Relaxed surfaces of Zr4CoRuMn3Fe3 (P3m1)

Miller indices refer to the conventional cell with roughly a = 5.2 Å, c = 8.2 Å. A slab's termination, or an adsorbate's site, needn't be the most stable one. Unless it was free, the lattice is the bulk crystal's, which may come from another functional.

A (10-10) slab (6 Co, 18 Fe, 18 Mn, 6 Ru and 24 Zr atoms), relaxed in r2SCAN with the first 24 atoms held:
72
Lattice="5.1337 0 0 0 16.3327 0 0 0 26.8822" pbc="T T F"
Mn 0 8.162 11.946
Mn 0 16.328 11.946
Zr 2.567 1.597 11.952
Zr 2.567 6.671 11.952
Zr 2.567 9.763 11.952
Zr 2.567 14.838 11.952
Fe 1.301 4.165 12.683
Fe 3.833 4.165 12.683
Fe 1.301 12.332 12.683
Fe 3.833 12.332 12.683
Ru 0 2.089 13.434
Co 0 6.115 13.434
Ru 0 10.256 13.434
Co 0 14.281 13.434
Mn 1.289 8.162 14.178
Mn 3.845 8.162 14.178
Mn 1.289 16.328 14.178
Mn 3.845 16.328 14.178
Zr 2.567 2.55 14.916
Fe 0 4.165 14.936
Zr 2.567 5.624 14.916
Zr 2.567 10.716 14.916
Fe 0 12.332 14.936
Zr 2.567 13.791 14.916
Mn 2.567 8.116 7.367
Mn 2.567 16.283 7.367
Zr 0 1.591 7.608
Zr 0 6.636 7.559
Zr 0 9.758 7.608
Zr 0 14.802 7.559
Fe 1.241 4.19 8.375
Fe 3.893 4.19 8.375
Fe 1.241 12.357 8.375
Fe 3.893 12.357 8.375
Ru 2.567 2.088 8.919
Ru 2.567 10.255 8.919
Co 2.567 6.109 8.963
Co 2.567 14.276 8.963
Mn 1.269 8.153 9.666
Mn 3.865 8.153 9.666
Mn 1.269 16.32 9.666
Mn 3.865 16.32 9.666
Zr 0 2.544 10.472
Fe 2.567 4.147 10.522
Zr 0 5.645 10.498
Zr 0 10.71 10.472
Fe 2.567 12.314 10.522
Zr 0 13.812 10.498
Zr 0 1.601 16.413
Zr 0 6.666 16.405
Mn 2.567 8.161 16.416
Zr 0 9.767 16.413
Zr 0 14.833 16.405
Mn 2.567 16.327 16.416
Fe 1.249 4.155 17.097
Fe 3.885 4.155 17.097
Fe 1.249 12.321 17.097
Fe 3.885 12.321 17.097
Ru 2.567 2.077 17.911
Co 2.567 6.1 17.875
Ru 2.567 10.244 17.911
Co 2.567 14.266 17.875
Mn 1.263 8.131 18.69
Mn 3.871 8.131 18.69
Mn 1.263 16.297 18.69
Mn 3.871 16.297 18.69
Fe 2.567 4.182 19.214
Fe 2.567 12.348 19.214
Zr 0 2.601 19.253
Zr 0 5.581 19.311
Zr 0 10.768 19.253
Zr 0 13.748 19.311

A (0001) slab (2 Co, 6 Fe, 6 Mn, 2 Ru and 8 Zr atoms, net moment 0.8 μB), relaxed in r2SCAN with the first 8 atoms held:
24
Lattice="5.1337 0 0 -2.5668 4.4459 0 0 0 29.7176" pbc="T T F"
Zr 2.567 1.482 13.098
Ru 0 0 13.59
Zr 0 2.964 14.051
Fe 1.301 0.751 15.666
Fe 3.833 0.751 15.666
Fe 2.567 2.944 15.666
Zr 0 2.964 17.125
Co 0 0 17.616
Fe 1.294 0.747 7.606
Fe 3.839 0.747 7.606
Fe 2.567 2.951 7.606
Zr 0 2.964 8.862
Co 0 0 9.446
Zr 2.567 1.482 10.02
Mn 0 1.49 11.493
Mn -1.277 3.701 11.493
Mn 1.277 3.701 11.493
Zr 2.567 1.482 18.171
Mn 0 1.481 19.684
Mn -1.285 3.706 19.684
Mn 1.285 3.706 19.684
Zr 2.567 1.482 21.187
Ru 0 0 21.75
Zr 0 2.964 22.194

A (01-11) slab (6 Co, 18 Fe, 18 Mn, 6 Ru and 24 Zr atoms), relaxed in r2SCAN with the first 24 atoms held:
72
Lattice="5.1337 0 0 0 18.5963 0 0 0 26.1281" pbc="T T F"
Zr 0 7.071 11.405
Zr 2.567 16.37 11.405
Zr 2.567 2.728 12.082
Zr 0 12.026 12.082
Mn 2.567 5.662 12.165
Mn 0 14.96 12.165
Ru 2.567 8.212 12.471
Ru 0 17.51 12.471
Fe 0 1.456 12.798
Fe 2.567 10.754 12.798
Zr 0 4.356 12.883
Zr 2.567 13.654 12.883
Zr 2.567 0.028 13.552
Zr 0 9.326 13.552
Mn 1.278 6.729 14.126
Mn 3.856 6.729 14.126
Mn 1.289 16.027 14.126
Mn 3.845 16.027 14.126
Co 2.567 4.576 14.451
Co 0 13.874 14.451
Fe 1.266 2.504 14.723
Fe 3.868 2.504 14.723
Fe 1.301 11.802 14.723
Fe 3.833 11.802 14.723
Zr 2.567 5.108 7.693
Zr 0 14.406 7.693
Mn 0 3.52 8.145
Mn 2.567 12.818 8.145
Zr 0 0.598 8.287
Zr 2.567 9.896 8.287
Ru 0 6.217 8.632
Ru 2.567 15.516 8.632
Zr 2.567 2.283 8.999
Fe 0 8.659 8.968
Zr 0 11.581 8.999
Fe 2.567 17.957 8.968
Zr 2.567 7.246 9.734
Zr 0 16.544 9.734
Mn 1.287 4.613 10.173
Mn 3.847 4.613 10.173
Mn 1.28 13.911 10.173
Mn 3.854 13.911 10.173
Co 0 2.467 10.514
Co 2.567 11.765 10.514
Fe 1.3 0.407 10.826
Fe 3.833 0.407 10.826
Fe 1.266 9.705 10.826
Fe 3.867 9.705 10.826
Zr 2.567 9.231 15.336
Zr 0 18.529 15.336
Zr 0 4.863 15.943
Zr 2.567 14.161 15.943
Mn 0 7.808 16.07
Mn 2.567 17.106 16.07
Ru 2.567 1.061 16.431
Ru 0 10.359 16.431
Fe 2.567 3.562 16.677
Fe 0 12.86 16.677
Zr 2.567 6.479 16.85
Zr 0 15.777 16.85
Zr 0 2.172 17.433
Zr 2.567 11.47 17.433
Mn 1.292 8.837 18.115
Mn 3.842 8.837 18.115
Mn 1.275 18.135 18.115
Mn 3.859 18.135 18.115
Co 0 6.591 18.155
Co 2.567 15.889 18.155
Fe 1.271 4.567 18.433
Fe 3.863 4.567 18.433
Fe 1.296 13.866 18.433
Fe 3.837 13.866 18.433

A (10-12) slab (8 Co, 24 Fe, 24 Mn, 8 Ru and 32 Zr atoms), relaxed in r2SCAN with the first 36 atoms held:
96
Lattice="5.1337 0 0 0 24.1457 0 0 0 26.7288" pbc="T T F"
Zr 0 8.879 11.237
Zr 0 20.952 11.237
Fe 2.567 4.985 11.41
Fe 2.567 17.058 11.41
Co 2.567 7.411 11.83
Co 2.567 19.484 11.83
Ru 0 1.413 11.872
Ru 0 13.486 11.872
Mn 2.567 9.891 12.331
Mn 2.567 21.964 12.331
Zr 0 5.987 12.471
Zr 0 18.06 12.471
Fe 1.301 3.371 12.893
Fe 3.833 3.371 12.893
Fe 1.301 15.444 12.893
Fe 3.833 15.444 12.893
Zr 2.567 0.633 13.214
Zr 2.567 12.706 13.214
Zr 0 10.97 13.515
Zr 0 23.043 13.515
Mn 1.278 8.247 13.841
Mn 3.856 8.247 13.841
Mn 1.278 20.32 13.841
Mn 3.856 20.32 13.841
Zr 2.567 5.604 14.245
Zr 2.567 17.677 14.245
Fe 0 1.711 14.417
Fe 0 13.784 14.417
Co 0 4.136 14.837
Co 0 16.209 14.837
Ru 2.567 10.212 14.88
Ru 2.567 22.284 14.88
Mn 0 6.617 15.338
Mn 0 18.689 15.338
Zr 2.567 2.713 15.478
Zr 2.567 14.786 15.478
Mn 1.29 2.888 7.817
Mn 3.844 2.888 7.817
Zr 0 5.738 7.779
Mn 1.29 14.961 7.817
Mn 3.844 14.961 7.817
Zr 0 17.811 7.779
Zr 2.567 0.029 8.267
Zr 2.567 12.102 8.267
Fe 0 8.335 8.591
Fe 0 20.408 8.591
Co 0 10.741 8.822
Co 0 22.813 8.822
Ru 2.567 4.755 8.891
Ru 2.567 16.828 8.891
Mn 0 1.127 9.306
Mn 0 13.2 9.306
Zr 2.567 9.189 9.436
Zr 2.567 21.262 9.436
Fe 1.281 6.68 9.919
Fe 3.853 6.68 9.919
Fe 1.281 18.753 9.919
Fe 3.853 18.753 9.919
Zr 0 3.946 10.202
Zr 0 16.019 10.202
Zr 2.567 2.166 10.473
Zr 2.567 14.239 10.473
Mn 1.299 11.505 10.776
Mn 3.835 11.505 10.776
Mn 1.299 23.578 10.776
Mn 3.835 23.578 10.776
Fe 1.258 0.093 15.911
Fe 3.875 0.093 15.911
Fe 1.258 12.166 15.911
Fe 3.875 12.166 15.911
Zr 0 9.458 16.226
Zr 0 21.531 16.226
Zr 2.567 7.72 16.47
Zr 2.567 19.793 16.47
Mn 1.294 4.957 16.883
Mn 3.84 4.957 16.883
Mn 1.294 17.03 16.883
Mn 3.84 17.03 16.883
Zr 0 2.314 17.218
Zr 0 14.387 17.218
Fe 2.567 10.533 17.424
Fe 2.567 22.606 17.424
Co 2.567 0.769 17.806
Co 2.567 12.841 17.806
Ru 0 6.994 17.881
Ru 0 19.067 17.881
Mn 2.567 3.154 18.424
Mn 2.567 15.227 18.424
Zr 0 11.528 18.481
Zr 0 23.601 18.481
Fe 1.307 8.943 18.738
Fe 3.826 8.943 18.738
Fe 1.307 21.015 18.738
Fe 3.826 21.015 18.738
Zr 2.567 6.312 19.05
Zr 2.567 18.385 19.05

A (01-12) slab (8 Co, 24 Fe, 24 Mn, 8 Ru and 32 Zr atoms), relaxed in r2SCAN with the first 36 atoms held:
96
Lattice="5.1337 0 0 0 24.1457 0 0 0 26.798" pbc="T T F"
Zr 0 3.263 11.237
Zr 0 15.336 11.237
Fe 2.567 7.198 11.365
Fe 2.567 19.271 11.365
Ru 2.567 4.688 11.877
Co 0 10.685 11.92
Ru 2.567 16.76 11.877
Co 0 22.758 11.92
Mn 2.567 2.175 12.413
Mn 2.567 14.248 12.413
Zr 0 6.091 12.54
Zr 0 18.164 12.54
Fe 1.301 8.813 12.848
Fe 3.833 8.813 12.848
Fe 1.301 20.886 12.848
Fe 3.833 20.886 12.848
Zr 2.567 11.445 13.283
Zr 2.567 23.518 13.283
Zr 0 1.172 13.515
Zr 0 13.245 13.515
Mn 1.278 3.819 13.923
Mn 3.856 3.819 13.923
Mn 1.278 15.892 13.923
Mn 3.856 15.892 13.923
Zr 2.567 6.538 14.245
Zr 2.567 18.611 14.245
Fe 0 10.473 14.372
Fe 0 22.546 14.372
Co 2.567 1.887 14.927
Ru 0 7.962 14.885
Co 2.567 13.96 14.927
Ru 0 20.035 14.885
Mn 0 5.45 15.42
Mn 0 17.523 15.42
Zr 2.567 9.365 15.548
Zr 2.567 21.438 15.548
Zr 0 6.504 7.721
Zr 0 18.576 7.721
Mn 1.288 9.159 7.911
Mn 3.846 9.159 7.911
Mn 1.288 21.232 7.911
Mn 3.846 21.232 7.911
Zr 2.567 0.101 8.304
Zr 2.567 12.174 8.304
Fe 0 3.893 8.497
Fe 0 15.966 8.497
Ru 0 1.533 8.906
Co 2.567 7.353 8.938
Ru 0 13.606 8.906
Co 2.567 19.425 8.938
Mn 0 10.979 9.334
Mn 0 23.052 9.334
Zr 2.567 2.927 9.508
Zr 2.567 15 9.508
Fe 1.264 5.558 9.87
Fe 3.87 5.558 9.87
Fe 1.264 17.631 9.87
Fe 3.87 17.631 9.87
Zr 0 8.176 10.317
Zr 0 20.249 10.317
Zr 2.567 10.002 10.48
Zr 2.567 22.075 10.48
Mn 1.287 0.562 10.868
Mn 3.847 0.562 10.868
Mn 1.287 12.635 10.868
Mn 3.847 12.635 10.868
Fe 1.265 0.005 15.847
Fe 3.869 0.005 15.847
Fe 1.265 12.078 15.847
Fe 3.869 12.078 15.847
Zr 0 2.629 16.252
Zr 0 14.702 16.252
Zr 2.567 4.42 16.463
Zr 2.567 16.492 16.463
Mn 1.311 7.075 16.979
Mn 3.822 7.075 16.979
Mn 1.311 19.148 16.979
Mn 3.822 19.148 16.979
Zr 0 9.858 17.2
Zr 0 21.931 17.2
Fe 2.567 1.617 17.355
Fe 2.567 13.69 17.355
Ru 2.567 11.238 17.842
Ru 2.567 23.311 17.842
Co 0 5.125 17.94
Co 0 17.197 17.94
Zr 0 0.527 18.508
Mn 2.567 8.869 18.543
Zr 0 12.6 18.508
Mn 2.567 20.942 18.543
Fe 1.282 3.208 18.678
Fe 3.852 3.208 18.678
Fe 1.282 15.281 18.678
Fe 3.852 15.281 18.678
Zr 2.567 5.763 19.14
Zr 2.567 17.836 19.14
